Relaxed structures from a DFT study of these cases:
- an O vacancy with added H and F near the interface of amorphous Al2O3 on amorphous In3GaZn2O8
- an O vacancy near the interface of amorphous Al2O3 on amorphous In3GaZn2O8

They can include metastable forms and reference structures, such as a clean host or a free molecule. Learned potentials proposed many of the starting structures, and made any amorphous part.

A periodic cell (Al52FGa10HIn30O157Zn20, charge +2), relaxed in r2SCAN:
271
Lattice="11 0 0 0 11 0 0 0 26.1985" pbc="T T T"
O 0.348 10.117 0.203
In 8.285 3.495 0.338
O 7.529 9.452 0.263
In 2.536 3.783 0.614
O 5.564 7.115 0.598
Zn 6.891 0.206 0.839
Zn 3.542 0.393 0.771
O 9.243 5.184 0.984
Ga 5.738 5.235 1.057
In 3.497 7.465 1.099
In 9.394 9.149 1.121
O 5.965 3.183 1.173
O 1.351 7.767 1.177
O 3.857 5.224 1.425
In 0.101 6.067 1.415
Zn 0.044 2.504 1.584
O 9.181 2.266 1.727
O 3.281 9.716 1.728
O 3.299 2.087 1.907
Zn 1.343 9.746 1.948
O 1.032 4.045 2.273
O 9.443 7.507 2.434
O 5.856 0.127 2.481
O 0.864 0.852 2.547
O 8.854 10.562 2.596
Zn 8.462 5.735 2.677
In 5.323 2.143 2.835
O 6.531 5.641 2.775
O 4 7.303 3.158
Ga 2.343 1.583 3.445
Zn 4.146 5.225 3.409
Ga 10.34 0.17 3.494
Zn 8.882 2.788 3.535
In 4.338 9.531 3.53
O 0.599 6.576 3.642
O 0.24 9.497 3.62
O 7.172 2.019 3.959
O 9.456 4.565 4.027
Ga 10.207 7.782 4.129
In 7.295 10.749 4.175
O 3.609 0.468 4.263
O 4.716 3.57 4.255
In 0.661 4.504 4.324
Zn 2.362 7.181 4.265
O 6.173 8.982 4.266
O 10.049 1.554 4.63
In 6.429 6.937 4.564
O 2.678 5.352 4.834
O 1.785 2.631 4.857
O 8.553 7.189 5.051
O 3.018 8.782 5.184
Zn 1.23 9.522 5.321
O 8.856 10.22 5.609
In 6.381 2.927 5.664
O 6.87 5.04 5.704
O 10.875 8.176 5.909
Zn 4.353 0.565 6.042
O 6.413 0.58 6.036
In 3.223 3.873 6.087
In 8.981 5.097 6.058
O 0.121 4.882 6.348
O 5.249 7.035 6.337
Zn 1.227 1.594 6.444
In 9.146 1.099 6.492
O 4.583 2.419 6.665
O 8.217 3.037 6.81
O 1.412 10.688 6.795
In 8.888 8.484 6.851
Zn 0.444 6.643 7.036
In 3.947 8.38 7.096
Zn 5.897 5.531 7.327
O 10.722 1.736 7.592
O 4.348 10.409 7.649
O 2.151 2.899 7.666
O 9.417 6.537 7.669
O 1.859 7.872 7.826
O 4.237 4.769 8.125
O 7.232 8.879 8.073
In 6.461 10.889 8.058
Ga 0.989 9.584 8.164
O 8.372 0.681 8.466
In 3.997 2.654 8.722
O 10.234 9.331 8.791
In 7.842 2.865 8.917
O 6.926 4.89 8.941
O 5.958 1.853 9
In 0.406 3.047 8.961
Zn 8.722 5.697 9.245
O 4.41 8.178 9.311
O 9.598 3.976 9.73
Zn 2.445 7.646 9.724
O 1.85 9.8 9.809
In 3.974 10.261 9.869
In 4.984 5.231 10.042
In 6.649 8.317 9.984
O 3.25 1.228 10.098
In 9.302 0.198 10.246
O 1.891 3.673 10.31
Ga 10.218 8.197 10.283
O 6.075 10.354 10.259
O 0.627 7.058 10.427
O 8.598 7.302 10.427
O 10.847 1.53 10.503
Zn 1.457 0.513 10.685
O 8.035 1.847 10.945
O 4.638 3.366 10.865
Zn 6.037 1.785 10.993
O 3.275 6.321 10.99
O 6.118 6.561 11.147
In 1.415 5.378 11.347
Ga 3.021 2.707 11.565
O 9.982 9.567 11.588
In 9.486 3.074 11.881
O 3.685 9.565 12.03
Zn 7.976 6.396 12.096
In 4.559 7.6 12.142
O 2.018 1.351 12.385
O 0.043 4.35 12.546
O 8.068 4.547 12.554
O 6.292 8.706 12.582
O 5.242 1.329 12.697
Zn 5.502 10.453 12.775
O 2.691 4.137 12.938
O 9.935 1.405 13.304
Ga 9.964 8.861 13.33
O 8.681 7.531 13.53
In 2.398 9.232 13.595
Ga 0.729 1.182 13.658
O 0.624 8.009 13.707
Al 1.157 4.015 13.848
O 3.55 7.261 13.919
O 5.598 4.05 13.997
Zn 4.007 5.137 13.954
Ga 5.764 2.199 14.205
Al 7.427 4.292 14.165
In 7.113 8.546 14.526
O 1.183 10.653 14.523
O 7.586 2.543 14.564
O 6.338 10.48 14.639
O 0.963 2.603 14.792
O 9.39 9.839 14.835
F 9.392 4.763 14.966
O 1.256 5.293 15.005
In 8.986 1.063 15.189
Al 0.771 6.977 15.153
O 7.188 5.687 15.306
O 3.167 9.382 15.566
O 5.137 1.604 15.884
O 4.065 5.756 15.876
Al 3.731 7.674 15.877
O 5.628 7.677 15.903
Al 8.792 6.088 16.037
O 10.228 7.165 15.976
Al 6.033 0.075 16.247
Al 1.828 10.384 16.243
H 0.147 4.746 16.345
O 2.034 7.122 16.335
Al 9.757 8.893 16.339
O 2.823 3.486 16.431
Al 5.748 5.813 16.406
Al 2.461 5.251 16.505
Al 1.136 2.521 16.602
O 8.09 8.231 16.595
O 10.223 1.956 16.698
O 7.727 0.32 16.782
O 1.977 1.006 16.861
O 0.285 9.621 16.934
Al 4.385 2.842 16.976
O 0.267 4.16 17.107
O 5.63 4.136 17.211
O 8.722 4.997 17.447
O 5.459 9.824 17.352
Al 9.547 3.385 17.535
Al 6.5 8.246 17.477
O 7.857 2.75 17.936
O 3.947 7.719 17.886
O 6.564 6.368 17.956
Al 7.135 4.357 18.153
O 2.577 10.138 18.173
O 2.381 5.309 18.296
Al 7.817 1.077 18.384
O 4.12 1.935 18.45
Al 4.111 9.374 18.395
Al 2.451 1.028 18.71
O 1.298 2.543 18.683
Al 0.807 9.548 18.677
Al 2.686 6.936 18.871
Al 1.093 4.346 19.124
O 6.377 0.494 19.212
O 1.281 7.924 19.163
O 6.794 8.528 19.228
O 10.025 3.386 19.287
O 10.118 9.035 19.276
O 9.272 0.766 19.357
O 0.79 0.177 19.515
O 10.959 5.655 19.492
Al 10.801 1.78 19.552
Al 7.157 6.785 19.683
O 7.422 4.704 19.884
Al 10.621 7.372 19.92
Al 4.985 1.479 19.977
Al 9.349 4.978 20.04
O 8.868 6.76 20.009
O 4.495 9.325 20.168
Al 9.419 10.262 20.296
O 3.275 0.809 20.41
Al 6.33 9.936 20.354
O 3.404 6.722 20.478
O 1.857 4.233 20.836
O 5.83 2.797 20.938
O 5.885 6.37 20.862
O 7.924 10.166 21.124
O 0.425 1.873 21.247
Al 6.053 4.615 21.317
Al 4.773 7.722 21.293
O 5.491 0.326 21.437
Al 0.931 0.159 21.469
O 2.016 9.766 21.533
Al 3.732 10.413 21.533
Al 2.913 5.464 21.598
O 0.08 7.391 21.636
O 9.715 4.654 21.741
O 10.386 10.374 21.736
O 6.13 8.738 21.965
Al 1.364 3.056 22.079
O 4.32 4.548 22.189
Al 6.393 1.665 22.277
Al 1.645 8.119 22.394
Al 0.088 5.74 22.573
O 3.587 8.252 22.566
O 8.086 2.141 22.674
O 1.877 6.282 22.749
Al 7.518 9.484 22.704
O 7.111 4.767 22.817
Al 8.666 3.866 22.923
O 2.755 2.377 22.977
O 0.653 4.04 23.291
O 3.909 10.857 23.346
O 0.976 0.399 23.421
Al 10.436 9.974 23.446
Al 4.103 3.388 23.521
O 8.969 8.85 23.495
O 6.997 10.99 23.639
O 5.539 2.349 23.69
Al 2.599 0.856 23.895
O 0.718 8.775 23.872
O 10.075 5.921 24.002
O 4.987 6.402 24.037
Al 8.348 1.257 24.243
Al 6.527 5.712 24.233
Al 4.11 7.862 24.201
Al 5.346 10.749 24.394
Al 9.275 7.359 24.497
O 9.779 0.282 24.564
O 9.254 3.435 24.553
O 7.553 7.058 24.832
O 5.365 9.038 24.81
Al 10.955 4.048 24.905
O 3.98 3.391 25.295
O 2.796 8.037 25.344
Al 0.448 0.69 25.373
O 2.271 0.737 25.575
Al 5.649 2.581 25.616
O 6.552 4.551 25.568
Al 1.002 8.433 25.647
O 7.413 1.742 25.67
O 0.332 2.435 25.814
Al 6.543 8.166 25.822
O 5.137 0.742 25.851
O 10.237 7.826 25.888
O 1.023 5.017 25.96

A periodic cell (Al52FGa10HIn30O157Zn20, charge +2), relaxed in r2SCAN:
271
Lattice="11 0 0 0 11 0 0 0 26.1985" pbc="T T T"
O 0.342 10.063 0.209
O 7.538 9.473 0.257
In 8.244 3.503 0.419
O 5.551 7.152 0.629
In 2.556 3.751 0.651
Zn 6.927 0.236 0.808
Zn 3.596 0.342 0.762
O 9.222 5.173 1.029
Ga 5.736 5.264 1.059
In 3.476 7.45 1.099
In 9.396 9.111 1.09
O 5.977 3.187 1.171
O 1.327 7.726 1.165
O 3.859 5.215 1.431
In 0.086 6.031 1.423
Zn 0.056 2.427 1.636
O 9.189 2.228 1.733
O 3.276 9.681 1.736
O 3.305 2.039 1.909
Zn 1.339 9.708 1.955
O 1.038 3.987 2.286
O 5.866 0.106 2.446
O 9.443 7.489 2.421
O 0.87 0.787 2.576
O 8.862 10.517 2.591
Zn 8.454 5.728 2.725
In 5.33 2.118 2.815
O 6.519 5.628 2.783
O 3.973 7.267 3.167
Zn 4.133 5.191 3.422
Ga 10.333 0.105 3.52
Ga 2.356 1.533 3.455
Zn 8.886 2.734 3.549
In 4.316 9.483 3.54
O 0.578 6.523 3.636
O 0.241 9.439 3.632
O 7.165 1.982 3.956
O 9.441 4.514 4.04
Ga 10.198 7.744 4.122
In 7.285 10.71 4.146
O 4.701 3.527 4.247
O 3.62 0.419 4.273
In 0.645 4.454 4.332
Zn 2.336 7.13 4.267
O 6.152 8.954 4.279
O 10.034 1.498 4.643
In 6.404 6.902 4.574
O 2.657 5.301 4.841
O 1.773 2.576 4.859
O 8.537 7.132 5.027
O 2.979 8.74 5.183
Zn 1.197 9.476 5.347
O 8.848 10.161 5.585
In 6.356 2.897 5.651
O 6.851 5.002 5.714
O 10.848 8.111 5.914
Zn 4.369 0.524 6.045
O 6.438 0.546 6.049
In 3.185 3.823 6.107
In 8.959 5.038 6.071
O 5.189 6.956 6.307
Zn 1.177 1.538 6.434
O 0.096 4.832 6.354
In 9.077 1.038 6.491
O 4.572 2.378 6.667
O 8.167 2.989 6.824
In 8.869 8.424 6.83
O 1.343 10.633 6.829
Zn 0.415 6.58 7.061
In 3.896 8.312 7.074
Zn 5.846 5.472 7.328
O 10.652 1.739 7.54
O 4.346 10.352 7.639
O 2.115 2.82 7.664
O 9.364 6.475 7.685
O 1.811 7.805 7.829
O 7.183 8.807 8.002
O 4.179 4.706 8.123
In 6.442 10.825 8.066
Ga 0.92 9.498 8.174
O 8.341 0.615 8.495
In 3.957 2.582 8.72
O 10.168 9.251 8.808
In 7.787 2.801 8.918
O 5.916 1.765 9.04
In 0.349 2.961 8.97
O 6.844 4.857 8.97
O 4.375 8.067 9.205
Zn 8.673 5.618 9.262
O 9.523 3.892 9.733
Zn 2.394 7.623 9.752
In 6.547 8.128 9.841
O 1.819 9.703 9.8
In 3.943 10.169 9.838
In 4.871 5.212 10.049
O 3.223 1.139 10.061
In 9.231 0.134 10.305
O 1.836 3.61 10.288
Ga 10.123 8.107 10.29
O 6.064 10.148 10.298
O 0.551 6.992 10.391
O 10.824 1.413 10.466
O 8.503 7.202 10.469
Zn 1.44 0.432 10.643
O 4.559 3.33 10.868
O 7.977 1.806 10.971
Zn 5.98 1.884 11.038
O 3.224 6.316 11.016
O 6.004 6.538 11.188
In 1.391 5.338 11.317
Ga 2.938 2.662 11.568
O 9.818 9.44 11.621
In 9.361 3.084 11.911
O 3.716 9.444 11.949
Zn 7.822 6.409 12.179
In 4.513 7.465 12.349
O 2.043 1.216 12.353
O 10.908 4.401 12.446
Zn 5.606 10.304 12.396
O 5.246 1.131 12.63
O 7.877 4.517 12.555
O 6.316 8.576 12.781
O 2.535 4.055 12.899
O 9.955 1.428 13.269
Ga 9.953 8.779 13.372
Ga 0.746 1.216 13.622
In 2.473 9.391 13.632
O 0.645 8.102 13.693
Al 0.944 4.124 13.817
O 8.678 7.33 13.781
O 5.412 3.644 14.032
O 3.405 7.51 14.031
Al 7.116 4.098 14.077
Ga 5.833 1.739 14.25
Zn 3.733 4.425 14.395
O 7.594 2.431 14.46
O 1.202 10.739 14.572
O 0.984 2.666 14.707
In 7.12 8.772 14.655
O 6.396 10.735 14.73
F 9.657 4.726 14.775
O 1.348 5.426 14.848
O 9.357 9.852 14.784
Al 0.831 7.069 15.141
In 9.052 1.111 15.187
O 7.178 5.504 15.221
Al 8.889 6.167 15.335
O 3.158 9.451 15.683
O 4.019 5.793 15.858
O 10.222 7.275 15.892
Al 3.684 7.686 15.895
O 5.659 7.685 15.914
O 5.191 1.593 16.031
O 2.944 3.543 16.252
Al 5.736 5.852 16.344
Al 1.843 10.483 16.294
Al 6.148 0.149 16.442
O 1.977 7.139 16.446
Al 9.761 8.975 16.354
Al 1.193 2.611 16.496
O 10.338 2.062 16.616
Al 2.247 5.255 16.559
O 8.056 8.51 16.626
O 7.866 0.439 16.84
O 2.025 1.12 16.881
Al 4.453 2.909 16.988
O 0.28 9.723 16.954
O 0.565 4.242 17.108
O 5.683 4.199 17.195
O 8.965 5.246 17.212
Al 9.815 3.564 17.4
O 5.506 9.842 17.406
Al 6.514 8.258 17.502
H 9.555 5.855 17.704
O 8.054 2.981 17.762
O 6.672 6.379 17.913
O 3.972 7.757 17.894
Al 7.211 4.51 18.067
O 2.581 10.236 18.206
Al 7.923 1.321 18.369
O 2.489 5.316 18.355
Al 4.097 9.42 18.374
O 4.135 2.089 18.492
Al 2.5 1.135 18.739
Al 0.825 9.619 18.697
O 1.385 2.571 18.832
Al 2.703 6.969 18.867
Al 1.079 4.391 19.031
O 6.438 0.681 19.114
O 10.126 3.501 19.209
O 1.317 7.999 19.181
O 6.796 8.532 19.25
O 10.912 5.769 19.307
O 10.126 9.101 19.272
O 9.312 0.923 19.388
O 0.772 0.214 19.574
Al 10.865 1.874 19.589
Al 7.195 6.811 19.707
O 7.525 4.774 19.806
Al 10.646 7.449 19.916
Al 5.041 1.588 19.975
Al 9.398 5.026 20.062
O 8.899 6.821 20.071
O 4.515 9.395 20.147
Al 6.353 10.007 20.299
Al 9.459 10.373 20.266
O 3.322 0.89 20.412
O 3.404 6.793 20.501
O 1.754 4.373 20.881
O 5.898 6.389 20.854
O 5.9 2.875 20.965
O 7.945 10.238 21.06
O 0.412 1.917 21.308
Al 4.794 7.78 21.276
O 5.557 0.402 21.366
Al 6.055 4.657 21.366
Al 0.931 0.199 21.493
Al 3.768 10.498 21.493
Al 2.901 5.534 21.616
O 0.143 7.394 21.616
O 2.053 9.828 21.551
O 9.837 4.626 21.691
O 10.386 10.406 21.745
O 6.149 8.799 21.944
Al 1.347 3.13 22.088
O 4.309 4.592 22.194
Al 6.48 1.703 22.311
Al 1.68 8.163 22.393
Al 0.113 5.762 22.586
O 3.609 8.274 22.572
O 8.142 2.299 22.704
Al 7.528 9.585 22.654
O 7.152 4.868 22.832
O 1.887 6.323 22.827
O 2.739 2.425 22.991
Al 8.78 4.087 23.012
O 3.963 10.926 23.294
O 0.997 0.414 23.44
O 0.648 4.067 23.363
Al 10.415 9.996 23.445
Al 4.101 3.425 23.525
O 8.941 8.9 23.479
O 6.996 0.09 23.565
O 5.555 2.417 23.686
O 9.8 5.892 23.804
Al 2.63 0.875 23.879
O 0.705 8.794 23.86
O 4.961 6.411 24.088
Al 4.105 7.886 24.207
Al 8.513 1.493 24.271
Al 6.516 5.757 24.255
Al 9.208 7.384 24.44
Al 5.384 10.788 24.358
O 9.808 0.319 24.578
O 9.322 3.353 24.618
O 5.351 9.081 24.814
O 7.514 7.108 24.859
Al 0.049 3.849 24.985
O 3.975 3.391 25.307
O 2.783 8.041 25.347
Al 0.511 0.605 25.37
O 2.33 0.628 25.556
Al 5.66 2.594 25.597
O 6.563 4.587 25.584
Al 0.989 8.402 25.628
O 7.434 1.781 25.664
O 5.167 0.761 25.832
O 10.229 7.77 25.821
Al 6.513 8.209 25.838
O 0.437 2.329 25.877
O 0.995 4.958 25.983

A periodic cell (Al52FGa10HIn30O157Zn20), relaxed in r2SCAN:
271
Lattice="11 0 0 0 11 0 0 0 26.1985" pbc="T T T"
O 7.548 9.479 0.235
O 0.354 10.066 0.188
In 8.216 3.517 0.439
O 5.532 7.153 0.594
In 2.552 3.74 0.657
Zn 3.616 0.343 0.772
Zn 6.981 0.254 0.826
O 9.226 5.186 0.988
Ga 5.723 5.266 1.049
In 3.46 7.452 1.094
O 1.315 7.726 1.145
In 9.402 9.112 1.095
O 5.97 3.181 1.154
O 3.85 5.216 1.411
In 0.097 6.014 1.441
O 9.171 2.235 1.722
Zn 0.042 2.4 1.653
O 3.272 9.675 1.717
O 3.291 2.039 1.895
Zn 1.336 9.726 1.955
O 1.026 3.972 2.273
O 5.864 0.119 2.41
O 9.443 7.483 2.4
O 0.857 0.773 2.585
O 8.855 10.541 2.558
O 6.527 5.63 2.741
Zn 8.458 5.728 2.708
In 5.317 2.119 2.816
O 3.959 7.262 3.145
Zn 4.136 5.205 3.42
Ga 2.347 1.531 3.455
In 4.308 9.476 3.536
Ga 10.305 0.081 3.565
Zn 8.877 2.738 3.552
O 0.576 6.506 3.605
O 0.225 9.424 3.604
O 7.155 1.988 3.939
O 9.441 4.524 4.014
Ga 10.193 7.724 4.112
In 7.271 10.719 4.144
O 3.643 0.433 4.237
O 4.706 3.542 4.223
O 6.166 8.945 4.211
In 0.644 4.438 4.333
Zn 2.329 7.128 4.274
O 10.038 1.524 4.632
In 6.415 6.902 4.567
O 2.646 5.298 4.816
O 1.783 2.58 4.855
O 8.54 7.137 5.006
O 2.977 8.748 5.151
Zn 1.188 9.466 5.329
O 8.892 10.18 5.522
In 6.348 2.902 5.647
O 6.845 5.01 5.692
O 10.862 8.088 5.88
Zn 4.353 0.529 6.037
O 6.428 0.542 6.025
In 3.182 3.868 6.136
In 8.954 5.035 6.064
O 0.095 4.825 6.344
O 5.153 6.951 6.262
Zn 1.203 1.536 6.439
In 9.084 1.047 6.494
O 4.556 2.383 6.644
O 8.173 3.001 6.802
In 8.892 8.446 6.828
O 1.37 10.627 6.797
Zn 0.402 6.574 7.081
In 3.889 8.319 7.067
Zn 5.848 5.506 7.318
O 10.678 1.692 7.547
O 4.329 10.362 7.627
O 2.103 2.84 7.661
O 9.358 6.472 7.655
O 1.816 7.805 7.804
O 7.161 8.82 7.945
O 4.17 4.711 8.094
Ga 0.917 9.498 8.148
In 6.429 10.84 8.063
O 8.323 0.654 8.484
In 3.945 2.584 8.711
O 10.162 9.197 8.722
In 7.759 2.824 8.908
O 5.887 1.77 9.038
In 0.323 2.978 8.954
O 6.832 4.878 8.951
Zn 8.667 5.642 9.249
O 4.359 8.07 9.197
O 9.517 3.921 9.72
Zn 2.39 7.625 9.737
In 6.548 8.132 9.805
O 1.787 9.724 9.787
In 3.909 10.185 9.828
In 4.86 5.234 10.032
O 3.173 1.159 10.059
O 1.815 3.611 10.289
Ga 10.127 8.129 10.268
O 6.039 10.151 10.283
In 9.14 0.156 10.358
O 0.552 6.996 10.352
O 10.752 1.468 10.496
O 8.509 7.212 10.464
Zn 1.36 0.446 10.623
O 4.538 3.348 10.867
O 7.928 1.874 10.979
O 3.217 6.322 11.024
Zn 5.958 1.941 11.054
O 6.01 6.537 11.2
In 1.372 5.349 11.291
Ga 2.914 2.648 11.544
O 9.887 9.423 11.64
In 9.389 3.095 11.874
O 3.703 9.446 11.953
Zn 7.82 6.399 12.155
O 2.013 1.205 12.344
In 4.515 7.473 12.342
Zn 5.613 10.311 12.328
O 10.912 4.426 12.47
O 5.244 1.129 12.646
O 7.909 4.52 12.594
O 6.31 8.595 12.796
O 2.547 4.045 12.902
O 9.937 1.421 13.285
Ga 9.972 8.748 13.365
Ga 0.726 1.204 13.613
In 2.469 9.388 13.634
Al 0.972 4.121 13.811
O 8.681 7.309 13.802
O 0.662 8.088 13.753
O 5.427 3.636 14.063
Al 7.131 4.085 14.094
O 3.42 7.512 14.051
Ga 5.842 1.721 14.263
Zn 3.756 4.448 14.357
O 7.591 2.426 14.516
In 7.134 8.78 14.646
O 1.208 10.747 14.592
O 0.985 2.659 14.701
F 9.668 4.705 14.834
O 9.371 9.828 14.792
O 6.434 10.75 14.76
O 1.362 5.405 14.88
In 9.05 1.086 15.188
Al 0.839 7.046 15.18
O 7.188 5.485 15.254
Al 8.891 6.164 15.316
O 3.151 9.441 15.714
O 4.028 5.777 15.867
O 10.224 7.247 15.931
Al 3.691 7.679 15.893
O 5.664 7.677 15.928
O 5.197 1.582 16.057
O 2.946 3.522 16.268
Al 1.834 10.481 16.298
Al 5.743 5.844 16.352
Al 9.765 8.96 16.353
Al 6.169 0.149 16.464
Al 1.192 2.601 16.477
O 1.991 7.116 16.484
O 10.342 2.05 16.627
Al 2.273 5.231 16.565
O 8.06 8.51 16.639
O 7.886 0.422 16.871
O 2.01 1.114 16.909
Al 4.458 2.901 16.997
O 0.279 9.711 16.972
O 0.573 4.22 17.131
O 5.683 4.196 17.222
O 8.959 5.223 17.258
Al 9.819 3.551 17.405
O 5.511 9.84 17.417
Al 6.518 8.255 17.501
H 9.547 5.855 17.717
O 8.054 2.969 17.778
O 6.677 6.375 17.927
O 3.983 7.75 17.907
Al 7.223 4.506 18.072
O 2.579 10.236 18.234
Al 7.929 1.315 18.385
O 2.503 5.297 18.368
Al 4.095 9.416 18.369
O 4.136 2.083 18.507
Al 0.827 9.617 18.712
Al 2.5 1.135 18.753
O 1.395 2.566 18.885
Al 2.699 6.962 18.852
Al 1.086 4.379 19.034
O 6.44 0.674 19.122
O 10.125 3.492 19.218
O 1.316 7.992 19.186
O 10.924 5.76 19.319
O 6.801 8.53 19.252
O 10.131 9.096 19.294
O 9.311 0.926 19.413
O 0.762 0.21 19.595
Al 10.866 1.873 19.608
Al 7.195 6.81 19.704
O 7.521 4.762 19.821
Al 10.649 7.441 19.917
Al 5.041 1.58 19.985
Al 9.403 5.016 20.057
O 8.902 6.81 20.061
O 4.516 9.39 20.145
Al 6.353 10.004 20.295
Al 9.465 10.373 20.279
O 3.319 0.886 20.429
O 3.399 6.793 20.497
O 5.896 6.384 20.847
O 1.75 4.377 20.896
O 5.908 2.862 20.97
O 7.944 10.233 21.06
O 0.402 1.916 21.332
Al 6.07 4.649 21.349
Al 4.793 7.775 21.268
O 5.556 0.391 21.366
Al 0.93 0.2 21.512
O 2.045 9.822 21.548
Al 3.764 10.484 21.498
Al 2.905 5.534 21.614
O 0.14 7.389 21.619
O 9.844 4.624 21.688
O 10.383 10.411 21.762
O 6.151 8.787 21.938
Al 1.343 3.133 22.099
O 4.313 4.585 22.177
Al 6.491 1.686 22.321
Al 1.677 8.164 22.392
Al 0.115 5.761 22.586
O 3.61 8.286 22.563
O 8.149 2.307 22.704
Al 7.518 9.586 22.654
O 7.154 4.875 22.823
O 1.891 6.326 22.826
O 2.741 2.433 22.989
Al 8.785 4.109 23.015
O 3.961 10.926 23.293
O 1.014 0.418 23.443
O 0.643 4.072 23.373
O 6.98 0.089 23.547
Al 4.108 3.429 23.518
O 8.931 8.9 23.474
Al 10.403 9.992 23.457
O 5.558 2.42 23.677
O 9.781 5.893 23.788
Al 2.643 0.887 23.886
O 0.702 8.796 23.851
O 4.952 6.411 24.045
Al 6.504 5.762 24.245
Al 4.105 7.889 24.2
Al 8.553 1.544 24.282
Al 9.195 7.384 24.438
Al 5.384 10.789 24.359
O 9.816 0.331 24.572
O 9.325 3.358 24.614
O 7.501 7.112 24.846
O 5.352 9.08 24.8
Al 0.049 3.849 25.001
O 3.973 3.393 25.294
O 2.778 8.043 25.328
Al 0.525 0.607 25.37
O 2.342 0.645 25.56
Al 5.655 2.587 25.591
O 6.552 4.591 25.567
Al 0.984 8.404 25.624
O 7.44 1.787 25.651
O 5.166 0.767 25.817
O 10.22 7.789 25.799
Al 6.513 8.219 25.837
O 0.429 2.326 25.878
O 1.001 4.963 25.977
